Crystal record: Pt2CuAgGa4 (Pm)

Pt2CuAgGa4 was derived from PtAuGa2 (Pmc21; itself a constructed crystal) by replacing 50% of the Au by Ag in an ordered pattern, then replacing Au by Cu.

How was it computed?
PBEsol: plane-wave DFT, gave the structure
HSE06: hybrid DFT, relaxed for itself
MACE-MPA-0: machine-learned potential, relaxed for itself

Computing times, on virtual CPUs of a shared Intel Xeon server
Method | k-points | One run
PBEsol | 10×6×6 | 3.5 min on 1 CPU
r2SCAN | 10×6×6 | 3.2 min on 1 CPU
HSE12s | 8×5×5 | 4.2 min on 4 CPUs
HSE06 | 8×5×5 | 3.1 min on 6 CPUs
MACE-MPA-0 | n/a | under 1 s on 1 CPU
One run is the wall time to compute the 8-atom cell from scratch, at fixed geometry with those k-points, plus any analysis of its bands, orbitals and charges, which differs between methods.

HSE06 tends to make a metal's bands too wide and its moments too large, so a GGA is often nearer to measurement. The density of states is a broadened average over interpolated bands, and can be 20% or more from the value at the Fermi level itself.

Where are the atoms?
data_Pt2CuAgGa4
_symmetry_space_group_name_H-M 'Pm'
_symmetry_Int_Tables_number 6
_cell_length_a 5.801
_cell_length_b 3.418
_cell_length_c 6.346
_cell_angle_alpha 90
_cell_angle_beta 90.88
_cell_angle_gamma 90
loop_
_atom_site_label
_atom_site_fract_x
_atom_site_fract_y
_atom_site_fract_z
Ga1 0.6516 0 0.6861
Ga2 0.1766 0 0.3118
Ga3 0.3151 0.5 0.8317
Ga4 0.8133 0.5 0.1694
Pt1 0.9997 0 0.93
Pt2 0.5053 0 0.0758
Ag1 0.9807 0.5 0.5595
Cu1 0.4884 0.5 0.4356

What is known of its stability?
At 0 K, PBEsol finds no imaginary vibration at the zone centre, though MACE-MPA-0 finds a vibration that is very soft or unstable.

What does the calculation predict?
Property | PBEsol | HSE06 | MACE-MPA-0
Formation energy (eV/atom) | −0.346 | −0.415 | −0.345
Volume per atom (Å³) | 15.73 | 16.11 | 16.70
Bulk modulus (GPa) | n/a | n/a | 88
Density of states at E_F (states/eV per atom) | 0.28 | 0.20 | n/a
Highest phonon at Γ (cm⁻¹) | 241 | n/a | 205

It has no band gap in PBEsol. It has none in HSE12s or HSE06 either.